Relaxed structures from a DFT study of C2H6 adsorbed on bare anatase TiO2(101)

They can include metastable forms and reference structures, such as a clean host or a free molecule. Learned potentials proposed many of the starting structures, and made any amorphous part.

A slab (C2H6O96Ti48), relaxed in r2SCAN+rVV10 with the first 36 atoms held:
152
Lattice="11.3252 0 0 0 10.2475 0 0 0 34" pbc="T T F"
O 3.773 1.525 5
O 7.548 1.525 5
O 11.323 1.525 5
O 1.885 6.649 5
O 5.661 6.649 5
O 9.436 6.649 5
O 1.886 3.627 5.66
O 5.661 3.627 5.66
O 9.436 3.627 5.66
O 3.773 8.751 5.66
O 7.548 8.751 5.66
O 11.323 8.751 5.66
Ti 3.774 3.12 5.878
Ti 7.549 3.12 5.878
Ti 11.324 3.12 5.878
Ti 1.886 8.243 5.878
Ti 5.661 8.243 5.878
Ti 9.436 8.243 5.878
Ti 3.773 0.345 6.408
Ti 7.548 0.345 6.408
Ti 11.323 0.345 6.408
O 3.773 5.083 6.402
O 7.548 5.083 6.402
O 11.323 5.083 6.402
Ti 1.885 5.469 6.408
Ti 5.66 5.469 6.408
Ti 9.435 5.469 6.408
O 1.886 10.207 6.402
O 5.661 10.207 6.402
O 9.436 10.207 6.402
O 3.773 2.171 7.378
O 7.549 2.171 7.378
O 11.324 2.171 7.378
O 1.886 7.295 7.378
O 5.661 7.295 7.378
O 9.436 7.295 7.378
O 1.886 5.038 8.453
O 5.66 5.039 8.451
O 9.436 5.039 8.451
O 3.774 10.164 8.451
O 7.548 10.164 8.45
O 11.323 10.164 8.451
Ti 3.773 1.669 9.321
Ti 7.548 1.669 9.321
Ti 11.324 1.669 9.321
Ti 1.886 6.789 9.322
Ti 5.661 6.792 9.322
Ti 9.436 6.792 9.322
O 1.886 2.069 9.371
O 5.661 2.07 9.37
O 9.436 2.07 9.37
O 3.773 7.192 9.371
O 7.548 7.192 9.37
O 11.324 7.191 9.371
O 3.773 3.564 9.946
O 7.548 3.564 9.945
O 11.324 3.564 9.945
O 1.886 8.688 9.94
O 5.661 8.688 9.942
O 9.436 8.688 9.941
Ti 1.886 3.949 9.996
Ti 5.661 3.951 9.992
Ti 9.436 3.951 9.991
Ti -0.001 9.073 9.989
Ti 3.773 9.073 9.989
Ti 7.548 9.074 9.989
O 0 0.609 10.844
O 3.772 0.608 10.844
O 7.549 0.608 10.843
O 1.886 5.729 10.847
O 5.661 5.732 10.845
O 9.435 5.731 10.844
O 1.886 3.521 11.969
O 5.659 3.526 11.961
O 9.439 3.526 11.961
O 0 8.65 11.956
O 3.772 8.65 11.957
O 7.548 8.65 11.958
Ti -0.001 0.188 12.809
Ti 3.773 0.186 12.811
Ti 7.548 0.186 12.811
Ti 1.886 5.302 12.815
Ti 5.661 5.308 12.815
Ti 9.435 5.308 12.815
O 1.886 0.572 12.865
O 5.661 0.573 12.859
O 9.437 0.574 12.859
O -0.001 5.693 12.86
O 3.773 5.693 12.861
O 7.548 5.694 12.861
O 3.774 2.064 13.444
O 7.548 2.067 13.432
O 11.324 2.063 13.448
O 1.886 7.188 13.434
O 5.661 7.189 13.433
O 9.436 7.189 13.432
Ti 1.886 2.463 13.503
Ti 5.661 2.467 13.486
Ti 9.435 2.467 13.486
Ti -0.001 7.587 13.477
Ti 3.772 7.589 13.48
Ti 7.548 7.591 13.482
O 3.777 9.342 14.347
O 7.549 9.344 14.349
O 11.321 9.341 14.345
O 1.885 4.22 14.358
O 5.661 4.222 14.354
O 9.436 4.222 14.353
O 5.671 1.972 15.431
O 9.421 1.973 15.431
O 3.774 7.093 15.427
O 7.549 7.092 15.43
O 11.321 7.092 15.425
O 1.893 1.966 15.454
Ti 1.884 3.798 16.399
Ti 5.659 3.8 16.398
Ti 9.438 3.801 16.398
O 3.773 4.19 16.395
O 7.549 4.189 16.397
O 11.323 4.193 16.391
Ti 3.773 8.928 16.384
Ti 7.548 8.92 16.393
Ti 11.323 8.931 16.374
O 1.887 9.32 16.374
O 5.663 9.312 16.383
O 9.433 9.312 16.382
Ti 5.665 1.021 16.929
Ti 9.432 1.021 16.928
Ti 7.548 6.145 16.931
Ti -0.001 6.154 16.93
Ti 3.772 6.151 16.93
Ti 1.889 1.021 16.97
O 3.783 0.52 17.144
O 11.316 0.523 17.126
O 7.548 0.513 17.162
O 1.885 5.647 17.155
O 5.66 5.643 17.156
O 9.437 5.644 17.158
O 1.876 2.639 17.818
O 5.657 2.622 17.806
O 9.445 2.621 17.806
O 7.548 7.747 17.805
O 0.006 7.76 17.796
O 3.767 7.754 17.799
H 1.67 9.71 18.924
H 2.508 0.871 19.663
C 1.814 0.046 19.842
H 0.043 1.301 19.76
C 0.488 0.538 20.401
H 2.317 9.601 20.52
H 11.101 9.964 20.497
H 0.622 0.982 21.389

A slab (C2H6O96Ti48), relaxed in r2SCAN+rVV10 with the first 36 atoms held:
152
Lattice="11.3252 0 0 0 10.2475 0 0 0 34" pbc="T T F"
O 3.773 1.525 5
O 7.548 1.525 5
O 11.323 1.525 5
O 1.885 6.649 5
O 5.661 6.649 5
O 9.436 6.649 5
O 1.886 3.627 5.66
O 5.661 3.627 5.66
O 9.436 3.627 5.66
O 3.773 8.751 5.66
O 7.548 8.751 5.66
O 11.323 8.751 5.66
Ti 3.774 3.12 5.878
Ti 7.549 3.12 5.878
Ti 11.324 3.12 5.878
Ti 1.886 8.243 5.878
Ti 5.661 8.243 5.878
Ti 9.436 8.243 5.878
Ti 3.773 0.345 6.408
Ti 7.548 0.345 6.408
Ti 11.323 0.345 6.408
O 3.773 5.083 6.402
O 7.548 5.083 6.402
O 11.323 5.083 6.402
Ti 1.885 5.469 6.408
Ti 5.66 5.469 6.408
Ti 9.435 5.469 6.408
O 1.886 10.207 6.402
O 5.661 10.207 6.402
O 9.436 10.207 6.402
O 3.773 2.171 7.378
O 7.549 2.171 7.378
O 11.324 2.171 7.378
O 1.886 7.295 7.378
O 5.661 7.295 7.378
O 9.436 7.295 7.378
O 1.885 5.038 8.454
O 5.66 5.039 8.451
O 9.436 5.039 8.451
O 3.773 10.164 8.451
O 7.548 10.164 8.45
O 11.323 10.164 8.451
Ti 3.773 1.669 9.321
Ti 7.548 1.669 9.321
Ti 11.323 1.669 9.321
Ti 1.885 6.789 9.322
Ti 5.661 6.792 9.322
Ti 9.436 6.792 9.322
O 1.886 2.069 9.371
O 5.661 2.07 9.37
O 9.436 2.07 9.37
O 3.773 7.191 9.371
O 7.548 7.192 9.37
O 11.324 7.191 9.371
O 3.773 3.564 9.946
O 7.548 3.564 9.945
O 11.323 3.564 9.946
O 1.886 8.688 9.94
O 5.66 8.688 9.941
O 9.436 8.688 9.941
Ti 1.886 3.948 9.997
Ti 5.661 3.951 9.991
Ti 9.436 3.951 9.992
Ti -0.001 9.073 9.989
Ti 3.772 9.073 9.989
Ti 7.548 9.074 9.989
O -0.001 0.608 10.844
O 3.772 0.609 10.844
O 7.548 0.608 10.843
O 1.885 5.729 10.847
O 5.661 5.731 10.845
O 9.435 5.731 10.845
O 1.886 3.52 11.969
O 5.659 3.526 11.962
O 9.438 3.526 11.962
O -0.001 8.65 11.956
O 3.772 8.65 11.956
O 7.548 8.651 11.958
Ti 3.773 0.188 12.81
Ti 7.548 0.186 12.811
Ti 11.323 0.187 12.81
Ti 1.885 5.302 12.815
Ti 5.661 5.308 12.815
Ti 9.435 5.308 12.815
O 1.885 0.572 12.865
O 5.66 0.575 12.858
O 9.435 0.574 12.858
O 3.772 5.693 12.861
O 7.548 5.694 12.861
O 11.323 5.693 12.861
O 3.773 2.063 13.447
O 7.548 2.067 13.437
O 11.323 2.063 13.446
O 1.885 7.188 13.434
O 5.661 7.19 13.431
O 9.435 7.19 13.432
Ti 1.885 2.462 13.505
Ti 5.661 2.467 13.486
Ti 9.435 2.467 13.487
Ti 3.772 7.588 13.477
Ti 7.548 7.591 13.482
Ti 11.324 7.589 13.478
O 3.778 9.343 14.345
O 7.547 9.345 14.349
O 11.318 9.343 14.346
O 1.885 4.219 14.357
O 5.661 4.222 14.353
O 9.434 4.222 14.354
O 5.669 1.973 15.433
O 9.43 1.972 15.434
O 3.776 7.094 15.424
O 7.547 7.094 15.43
O 11.32 7.094 15.425
O 1.883 1.964 15.457
Ti 1.885 3.8 16.397
Ti 5.659 3.802 16.398
Ti 9.436 3.801 16.398
O 3.773 4.193 16.391
O 7.547 4.191 16.395
O 11.322 4.193 16.392
Ti 3.771 8.931 16.378
Ti 7.548 8.924 16.393
Ti 11.323 8.931 16.381
O 1.885 9.323 16.367
O 5.662 9.315 16.385
O 9.434 9.315 16.382
Ti 5.663 1.023 16.931
Ti 9.434 1.023 16.933
Ti 7.548 6.148 16.931
Ti 3.772 6.153 16.927
Ti 11.324 6.152 16.927
Ti 1.885 1.022 16.977
O 3.778 0.521 17.145
O 7.548 0.516 17.162
O 11.317 0.518 17.155
O 1.885 5.649 17.151
O 5.659 5.646 17.157
O 9.436 5.646 17.156
O 1.885 2.646 17.817
O 5.657 2.624 17.807
O 9.437 2.625 17.807
O 7.548 7.75 17.804
O 0.006 7.757 17.796
O 3.763 7.758 17.795
H 1.879 9.425 18.931
H 1.941 0.885 19.519
H 4.181 9.989 19.807
C 2.014 10.076 19.8
C 3.345 9.791 20.48
H 1.164 9.879 20.456
H 3.414 8.745 20.78
H 3.476 0.163 21.368

A slab (C2H6O96Ti48), relaxed in r2SCAN+rVV10 with the first 36 atoms held:
152
Lattice="11.3252 0 0 0 10.2475 0 0 0 34" pbc="T T F"
O 3.773 1.525 5
O 7.548 1.525 5
O 11.323 1.525 5
O 1.885 6.649 5
O 5.661 6.649 5
O 9.436 6.649 5
O 1.886 3.627 5.66
O 5.661 3.627 5.66
O 9.436 3.627 5.66
O 3.773 8.751 5.66
O 7.548 8.751 5.66
O 11.323 8.751 5.66
Ti 3.774 3.12 5.878
Ti 7.549 3.12 5.878
Ti 11.324 3.12 5.878
Ti 1.886 8.243 5.878
Ti 5.661 8.243 5.878
Ti 9.436 8.243 5.878
Ti 3.773 0.345 6.408
Ti 7.548 0.345 6.408
Ti 11.323 0.345 6.408
O 3.773 5.083 6.402
O 7.548 5.083 6.402
O 11.323 5.083 6.402
Ti 1.885 5.469 6.408
Ti 5.66 5.469 6.408
Ti 9.435 5.469 6.408
O 1.886 10.207 6.402
O 5.661 10.207 6.402
O 9.436 10.207 6.402
O 3.773 2.171 7.378
O 7.549 2.171 7.378
O 11.324 2.171 7.378
O 1.886 7.295 7.378
O 5.661 7.295 7.378
O 9.436 7.295 7.378
O 1.886 5.038 8.453
O 5.66 5.039 8.451
O 9.436 5.039 8.451
O 3.774 10.164 8.451
O 7.548 10.164 8.45
O 11.323 10.164 8.451
Ti 3.773 1.669 9.321
Ti 7.548 1.669 9.321
Ti 11.324 1.669 9.321
Ti 1.886 6.789 9.322
Ti 5.661 6.792 9.322
Ti 9.436 6.792 9.322
O 1.886 2.069 9.371
O 5.661 2.07 9.37
O 9.436 2.07 9.37
O 3.773 7.191 9.371
O 7.548 7.192 9.37
O 11.324 7.191 9.371
O 3.773 3.564 9.945
O 7.548 3.564 9.945
O 11.324 3.564 9.945
O 1.886 8.688 9.94
O 5.661 8.688 9.942
O 9.436 8.688 9.941
Ti 1.886 3.949 9.996
Ti 5.661 3.951 9.992
Ti 9.436 3.951 9.991
Ti -0.001 9.073 9.989
Ti 3.773 9.073 9.989
Ti 7.548 9.074 9.989
O 0 0.608 10.844
O 3.773 0.608 10.844
O 7.549 0.608 10.843
O 1.886 5.729 10.847
O 5.661 5.732 10.845
O 9.435 5.731 10.844
O 1.886 3.521 11.968
O 5.659 3.526 11.961
O 9.439 3.526 11.961
O 0 8.65 11.956
O 3.772 8.65 11.957
O 7.548 8.65 11.958
Ti -0.001 0.187 12.809
Ti 3.773 0.186 12.811
Ti 7.549 0.186 12.811
Ti 1.886 5.302 12.815
Ti 5.661 5.308 12.815
Ti 9.435 5.308 12.815
O 1.886 0.572 12.865
O 5.661 0.573 12.859
O 9.437 0.574 12.859
O -0.001 5.693 12.86
O 3.773 5.693 12.861
O 7.548 5.694 12.861
O -0.001 2.063 13.448
O 3.774 2.063 13.444
O 7.548 2.067 13.432
O 1.886 7.188 13.434
O 5.661 7.189 13.433
O 9.436 7.189 13.432
Ti 1.887 2.463 13.503
Ti 5.661 2.467 13.486
Ti 9.435 2.467 13.486
Ti -0.001 7.587 13.477
Ti 3.772 7.589 13.48
Ti 7.548 7.591 13.482
O 3.777 9.342 14.347
O 7.549 9.344 14.349
O 11.321 9.341 14.345
O 1.885 4.219 14.358
O 5.661 4.221 14.354
O 9.436 4.222 14.353
O 5.671 1.972 15.431
O 9.421 1.973 15.431
O 3.774 7.092 15.427
O 7.549 7.092 15.43
O 11.321 7.092 15.425
O 1.893 1.966 15.454
Ti 1.884 3.798 16.399
Ti 5.659 3.8 16.398
Ti 9.438 3.8 16.398
O 3.773 4.19 16.395
O 7.549 4.189 16.397
O 11.323 4.193 16.391
Ti 3.773 8.927 16.384
Ti 7.548 8.92 16.394
Ti 11.323 8.93 16.374
O 1.887 9.32 16.373
O 5.663 9.311 16.383
O 9.433 9.312 16.382
Ti 5.666 1.021 16.929
Ti 9.432 1.021 16.928
Ti 7.549 6.145 16.931
Ti -0.001 6.154 16.93
Ti 3.772 6.15 16.93
Ti 1.89 1.021 16.97
O 3.783 0.52 17.144
O 11.316 0.523 17.125
O 7.548 0.513 17.162
O 1.885 5.646 17.155
O 5.66 5.643 17.156
O 9.437 5.644 17.157
O 1.876 2.639 17.818
O 5.658 2.621 17.805
O 9.445 2.621 17.806
O 7.548 7.746 17.805
O 0.006 7.759 17.795
O 3.767 7.754 17.799
H 1.669 9.71 18.922
H 2.506 0.87 19.665
C 1.811 0.045 19.842
H 0.042 1.304 19.756
C 0.484 0.539 20.398
H 2.311 9.6 20.521
H 11.095 9.966 20.49
H 0.615 0.98 21.386

A slab (C2H6O96Ti48), relaxed in r2SCAN+rVV10 with the first 36 atoms held:
152
Lattice="11.3252 0 0 0 10.2475 0 0 0 34" pbc="T T F"
O 3.773 1.525 5
O 7.548 1.525 5
O 11.323 1.525 5
O 1.885 6.649 5
O 5.661 6.649 5
O 9.436 6.649 5
O 1.886 3.627 5.66
O 5.661 3.627 5.66
O 9.436 3.627 5.66
O 3.773 8.751 5.66
O 7.548 8.751 5.66
O 11.323 8.751 5.66
Ti 3.774 3.12 5.878
Ti 7.549 3.12 5.878
Ti 11.324 3.12 5.878
Ti 1.886 8.243 5.878
Ti 5.661 8.243 5.878
Ti 9.436 8.243 5.878
Ti 3.773 0.345 6.408
Ti 7.548 0.345 6.408
Ti 11.323 0.345 6.408
O 3.773 5.083 6.402
O 7.548 5.083 6.402
O 11.323 5.083 6.402
Ti 1.885 5.469 6.408
Ti 5.66 5.469 6.408
Ti 9.435 5.469 6.408
O 1.886 10.207 6.402
O 5.661 10.207 6.402
O 9.436 10.207 6.402
O 3.773 2.171 7.378
O 7.549 2.171 7.378
O 11.324 2.171 7.378
O 1.886 7.295 7.378
O 5.661 7.295 7.378
O 9.436 7.295 7.378
O 1.886 5.038 8.453
O 5.66 5.039 8.451
O 9.436 5.039 8.451
O 3.774 10.164 8.451
O 7.548 10.164 8.45
O 11.323 10.164 8.45
Ti 3.773 1.669 9.321
Ti 7.548 1.67 9.321
Ti 11.324 1.67 9.321
Ti 1.886 6.789 9.322
Ti 5.661 6.792 9.322
Ti 9.436 6.793 9.322
O 1.886 2.069 9.371
O 5.661 2.07 9.37
O 9.436 2.07 9.37
O 3.773 7.192 9.371
O 7.548 7.192 9.37
O 11.324 7.192 9.371
O 3.773 3.564 9.946
O 7.548 3.565 9.945
O 11.324 3.564 9.945
O 1.886 8.688 9.94
O 5.661 8.688 9.942
O 9.436 8.688 9.941
Ti 1.886 3.949 9.996
Ti 5.661 3.951 9.991
Ti 9.436 3.951 9.991
Ti -0.001 9.073 9.989
Ti 3.773 9.073 9.989
Ti 7.548 9.074 9.989
O -0.001 0.609 10.844
O 3.772 0.608 10.844
O 7.548 0.608 10.843
O 1.886 5.729 10.847
O 5.661 5.731 10.845
O 9.435 5.731 10.844
O 1.886 3.521 11.969
O 5.659 3.526 11.962
O 9.438 3.526 11.961
O 0 8.65 11.956
O 3.772 8.65 11.957
O 7.548 8.651 11.958
Ti 3.773 0.187 12.811
Ti 7.548 0.186 12.812
Ti 11.323 0.188 12.809
Ti 1.886 5.303 12.814
Ti 5.661 5.308 12.815
Ti 9.435 5.308 12.815
O 1.886 0.572 12.865
O 5.661 0.574 12.858
O 9.436 0.575 12.858
O 3.773 5.693 12.861
O 7.548 5.695 12.861
O 11.324 5.693 12.86
O 3.773 2.064 13.446
O 7.548 2.067 13.435
O 11.323 2.063 13.447
O 1.886 7.188 13.434
O 5.661 7.19 13.432
O 9.435 7.19 13.431
Ti 1.886 2.463 13.504
Ti 5.661 2.467 13.486
Ti 9.435 2.467 13.485
Ti -0.001 7.588 13.477
Ti 3.772 7.589 13.479
Ti 7.548 7.591 13.482
O 3.778 9.343 14.346
O 7.548 9.345 14.349
O 11.318 9.343 14.344
O 1.885 4.219 14.357
O 5.661 4.222 14.354
O 9.435 4.223 14.353
O 5.667 1.972 15.433
O 9.425 1.974 15.431
O 3.776 7.094 15.426
O 7.548 7.093 15.43
O 11.32 7.094 15.424
O 1.889 1.965 15.456
Ti 1.885 3.8 16.397
Ti 5.659 3.802 16.398
Ti 9.438 3.802 16.398
O 3.774 4.193 16.393
O 7.549 4.191 16.395
O 11.322 4.194 16.39
Ti -0.001 8.932 16.376
Ti 3.772 8.93 16.382
Ti 7.548 8.923 16.393
O 1.886 9.323 16.366
O 5.662 9.315 16.383
O 9.434 9.314 16.383
Ti 5.663 1.023 16.931
Ti 9.432 1.023 16.929
Ti 7.548 6.147 16.931
Ti -0.001 6.154 16.928
Ti 3.772 6.152 16.928
Ti 1.887 1.023 16.975
O 11.318 0.523 17.137
O 3.78 0.519 17.151
O 7.548 0.515 17.161
O 1.885 5.649 17.152
O 5.66 5.645 17.156
O 9.437 5.645 17.157
O 1.882 2.646 17.817
O 5.658 2.624 17.806
O 9.442 2.623 17.806
O 7.548 7.749 17.804
O 0.009 7.76 17.795
O 3.763 7.756 17.797
H 1.765 9.478 18.903
H 2.089 0.887 19.549
H 10.982 0.329 19.84
C 1.775 10.114 19.795
H 2.558 9.701 20.434
C 0.414 10.112 20.475
H 0.086 9.095 20.692
H 0.441 0.422 21.412
